Relaxed point defects in AgCd2AlSe4 (I-42m)

Each is one defect in a periodic cell, named by the atoms that it adds and removes. Nearby atoms may have rearranged, and its site needn't be the most stable one. Unless it was free, the lattice is the bulk crystal's, which may come from another functional.

As in place of one Se atom (Ag12Al12AsCd24Se47, charge -1), relaxed in r2SCAN+rVV10:
96
Lattice="-9.0752 -9.0752 -5.745 9.0752 -9.0752 -5.745 6.0501 -6.0501 11.49" pbc="T T T"
Ag 0.004 -18.144 -11.475
Se -1.629 -16.51 -10.164
Cd 0.079 -15.244 -8.541
Se -1.391 -13.497 -7.112
Se 4.654 -13.494 -7.071
As 1.458 -16.699 -6.997
Ag 3.023 -21.137 -5.756
Al 0.031 -18.119 -5.774
Ag -2.985 -15.125 -5.754
Ag 3.014 -15.14 -5.774
Al 6.055 -12.096 -5.751
Al -0.009 -12.119 -5.749
Ag 3.023 -9.087 -5.744
Se 4.675 -16.745 -4.397
Se 1.407 -13.482 -4.395
Se 7.455 -13.494 -4.408
Se -7.433 -10.704 -4.425
Se -1.401 -10.699 -4.417
Se 4.658 -10.698 -4.405
Se -4.656 -7.486 -4.434
Se 1.395 -7.463 -4.408
Cd 3.01 -18.157 -2.918
Cd -0.009 -15.139 -2.91
Cd 6.058 -15.125 -2.871
Cd -3.028 -12.098 -2.875
Cd 3.024 -12.092 -2.873
Cd 9.078 -12.059 -2.879
Cd -0.016 -9.083 -2.867
Cd 6.091 -9.073 -2.875
Cd -3.074 -6.074 -2.886
Cd 3.036 -6.063 -2.878
Cd -6.16 -9.003 -2.796
Se 1.623 -16.528 -1.351
Se -4.415 -10.475 -1.368
Se 1.629 -4.44 -1.351
Se 4.405 -19.77 -1.347
Se 7.683 -16.522 -1.331
Se -1.623 -13.737 -1.343
Se 4.423 -13.724 -1.334
Se 1.624 -10.468 -1.327
Se 7.661 -10.493 -1.318
Se -1.636 -7.672 -1.334
Se 4.44 -7.677 -1.334
Ag 6.042 -18.152 -0.018
Ag -0.001 -18.147 -0.011
Al 3.02 -15.132 -0.011
Al 9.084 -15.123 0
Ag -0.004 -12.106 -0.011
Ag 6.045 -12.099 0.001
Al -3.04 -9.09 -0.005
Al 3.029 -9.067 0.002
Ag -0.006 -6.046 -0.007
Al 3.019 -3.033 -0.001
Se 7.642 -19.781 1.312
Se 4.419 -16.53 1.326
Se 10.468 -16.534 1.345
Se 1.619 -13.732 1.329
Se 7.664 -13.736 1.332
Se -1.62 -10.484 1.331
Se 4.414 -10.481 1.341
Se 1.623 -7.666 1.335
Se 4.436 -4.438 1.318
Se 10.447 -10.503 1.354
Se 7.65 -7.7 1.357
Cd 3.034 -18.165 2.878
Cd 9.052 -18.197 2.856
Cd -0.008 -15.128 2.878
Cd 6.051 -15.146 2.872
Cd 12.099 -15.125 2.868
Cd -3.033 -12.098 2.874
Cd 3.014 -12.107 2.876
Cd 9.063 -12.111 2.878
Cd -0.006 -9.076 2.867
Cd 6.043 -9.077 2.879
Cd 3.022 -6.034 2.872
Se 1.395 -16.762 4.398
Se 7.455 -16.764 4.411
Se -1.4 -13.494 4.407
Se 4.654 -13.508 4.402
Se 10.688 -13.513 4.408
Se 1.394 -10.699 4.4
Se 7.439 -10.708 4.421
Se 4.634 -7.449 4.417
Se 1.396 -4.634 4.409
Ag 3.024 -15.14 5.731
Al 12.098 -12.112 5.738
Ag 3.014 -9.081 5.745
Al 6.043 -6.046 5.743
Al 0.002 -12.099 5.762
Al 6.041 -12.106 5.753
Se 4.635 -10.71 7.088
Se 10.696 -10.699 7.067
Se 7.444 -7.454 7.076
Se 4.638 -4.64 7.069
Cd 6.044 -9.081 8.62
Se 4.433 -7.665 10.153

As in place of one Se atom (Ag12Al12AsCd24Se47, charge +1), relaxed in r2SCAN+rVV10:
96
Lattice="-9.0752 -9.0752 -5.745 9.0752 -9.0752 -5.745 6.0501 -6.0501 11.49" pbc="T T T"
Se -1.583 -16.504 -10.124
Cd 0.06 -15.119 -8.519
Se -1.459 -13.477 -7.125
Se 4.656 -13.49 -7.074
As 1.38 -16.77 -7.005
Ag 3.004 -15.16 -5.854
Al -0.032 -12.098 -5.825
Al -6.064 -12.079 -5.735
Al 6.065 -12.079 -5.74
Ag 3.009 -9.08 -5.745
Ag 9.053 -9.077 -5.74
Se 4.571 -16.791 -4.51
Se 1.367 -13.581 -4.52
Se 7.452 -13.501 -4.416
Se -1.391 -10.723 -4.434
Se 4.645 -10.696 -4.413
Se -7.443 -10.647 -4.388
Se -4.647 -7.466 -4.43
Se 1.396 -7.447 -4.414
Cd 2.989 -18.202 -2.864
Cd -0.044 -15.163 -2.872
Cd 6.01 -15.146 -2.942
Cd -3.019 -12.154 -2.927
Cd 3.003 -12.139 -2.94
Cd 9.09 -12.092 -2.884
Cd -0.005 -9.08 -2.898
Cd 6.047 -9.057 -2.882
Cd -3.03 -6.061 -2.899
Cd 3.007 -6.039 -2.864
Cd -6.048 -9.009 -2.779
Se 1.618 -16.533 -1.357
Se 7.641 -16.53 -1.385
Se 4.408 -13.742 -1.383
Se -4.412 -10.536 -1.379
Se 1.61 -10.519 -1.381
Se -1.625 -7.681 -1.353
Se 4.436 -19.777 -1.334
Se -1.622 -13.726 -1.336
Se 7.691 -10.454 -1.341
Se 4.411 -7.678 -1.345
Se 1.605 -4.414 -1.315
Ag 6.039 -12.109 -0.064
Al -3.027 -9.121 -0.072
Al 3.036 -21.176 0.014
Ag 6.056 -18.152 -0.012
Al 3.011 -15.13 -0.017
Al 9.049 -15.129 -0.034
Ag -0.017 -12.092 0.002
Al 3.015 -9.107 -0.042
Ag -0.012 -6.055 -0.006
Ag 6.056 -6.057 -0.031
Al 9.05 -9.1 0.105
Se 7.656 -19.78 1.313
Se 4.42 -16.531 1.306
Se 10.454 -16.523 1.314
Se 1.611 -13.729 1.315
Se 7.656 -13.712 1.296
Se -1.654 -10.473 1.331
Se 4.42 -10.504 1.292
Se 1.617 -7.699 1.292
Se 4.408 -4.451 1.298
Se 10.454 -10.551 1.376
Se 7.6 -7.694 1.371
Cd 9.058 -18.159 2.835
Cd 2.966 -18.125 2.825
Cd 6.035 -15.118 2.844
Cd 12.095 -15.126 2.846
Cd 0.002 -9.083 2.849
Cd 3.008 -6.068 2.843
Cd -0.017 -15.119 2.864
Cd 9.051 -12.158 2.926
Cd -3.036 -12.124 2.871
Cd 3.016 -12.113 2.858
Cd 5.986 -9.109 2.904
Se 1.383 -16.737 4.41
Se 7.45 -16.742 4.381
Se -1.415 -13.508 4.413
Se 4.64 -13.509 4.405
Se 10.722 -13.536 4.439
Se 1.395 -10.703 4.393
Se 7.432 -10.71 4.415
Se 4.613 -7.451 4.417
Se 1.393 -4.663 4.389
Ag 3.025 -15.138 5.733
Al -0.003 -12.104 5.736
Al 6.032 -12.107 5.748
Ag 3.001 -9.088 5.743
Ag 9.057 -9.069 5.722
Al 6.038 -6.059 5.733
Ag 3.009 -3.026 5.722
Se 4.638 -10.688 7.079
Se 10.669 -10.707 7.054
Se 7.445 -7.453 7.065
Se 4.637 -4.645 7.056
Cd 6.053 -9.073 8.616
Se 4.428 -7.66 10.149

As in place of one Se atom (Ag12Al12AsCd24Se47, atomic moments summing to 0.6 μB), relaxed in r2SCAN+rVV10:
96
Lattice="-9.0752 -9.0752 -5.745 9.0752 -9.0752 -5.745 6.0501 -6.0501 11.49" pbc="T T T"
Ag 0.001 -18.146 -11.461
Se -1.597 -16.506 -10.119
Cd 0.058 -15.129 -8.533
Se -1.44 -13.482 -7.109
Se 4.66 -13.489 -7.083
As 1.398 -16.757 -7.038
Ag -3.015 -15.13 -5.757
Ag 3.011 -15.148 -5.817
Al -0.027 -12.102 -5.791
Al -6.059 -12.083 -5.727
Al 6.062 -12.088 -5.74
Ag 3.021 -9.081 -5.742
Se 4.612 -16.779 -4.468
Se 1.377 -13.545 -4.469
Se 7.45 -13.504 -4.41
Se -7.433 -10.669 -4.377
Se -1.391 -10.708 -4.417
Se 4.648 -10.702 -4.408
Se -4.644 -7.468 -4.43
Se 1.398 -7.456 -4.404
Cd 2.999 -18.187 -2.876
Cd -0.029 -15.158 -2.875
Cd 6.027 -15.142 -2.909
Cd -3.015 -12.132 -2.903
Cd 3.009 -12.124 -2.91
Cd 9.081 -12.086 -2.88
Cd -0.008 -9.079 -2.874
Cd 6.06 -9.07 -2.876
Cd -3.036 -6.067 -2.893
Cd 3.02 -6.047 -2.865
Cd -6.047 -9.018 -2.787
Se 7.659 -16.529 -1.363
Se 4.414 -13.735 -1.363
Se -4.405 -10.52 -1.361
Se 1.62 -10.497 -1.357
Se 4.424 -19.779 -1.336
Se 1.624 -16.533 -1.347
Se -1.623 -13.733 -1.334
Se 7.688 -10.463 -1.332
Se -1.63 -7.673 -1.335
Se 4.423 -7.68 -1.339
Se 1.621 -4.416 -1.323
Al 3.038 -21.182 0.019
Ag 6.046 -18.15 -0.016
Al 3.018 -15.128 -0.009
Al 9.061 -15.126 -0.018
Ag -0.007 -12.1 -0.006
Ag 6.045 -12.103 -0.034
Al -3.022 -9.115 -0.039
Al 3.024 -9.091 -0.016
Ag -0.002 -6.049 -0.003
Al 9.069 -9.083 0.069
Se 7.657 -19.771 1.315
Se 4.422 -16.529 1.319
Se 10.461 -16.524 1.327
Se 1.615 -13.729 1.326
Se 7.658 -13.725 1.319
Se -1.63 -10.479 1.34
Se 4.42 -10.497 1.321
Se 1.622 -7.688 1.317
Se 4.419 -4.443 1.318
Se 10.454 -10.535 1.373
Se 7.618 -7.696 1.371
Cd 9.059 -18.165 2.845
Cd 2.995 -18.135 2.85
Cd -0.013 -15.123 2.871
Cd 6.042 -15.132 2.863
Cd 12.098 -15.131 2.867
Cd -3.031 -12.113 2.875
Cd 3.013 -12.109 2.871
Cd 9.056 -12.143 2.909
Cd 0.003 -9.082 2.865
Cd 6.01 -9.1 2.899
Cd 3.014 -6.054 2.864
Se 7.457 -16.753 4.4
Se 1.387 -16.745 4.407
Se -1.407 -13.504 4.414
Se 4.647 -13.507 4.406
Se 10.715 -13.521 4.433
Se 1.396 -10.702 4.404
Se 7.437 -10.711 4.421
Se 4.623 -7.451 4.419
Se 1.394 -4.65 4.403
Ag 3.028 -15.139 5.732
Al -0.002 -12.102 5.749
Ag 3.01 -9.082 5.748
Ag 9.065 -9.074 5.735
Al 6.041 -6.058 5.744
Ag 3.02 -3.019 5.736
Al 6.039 -12.108 5.755
Se 4.643 -10.696 7.085
Se 10.683 -10.702 7.067
Se 7.444 -7.458 7.078
Se 4.642 -4.65 7.072
Cd 6.046 -9.076 8.626
Se 4.434 -7.661 10.163
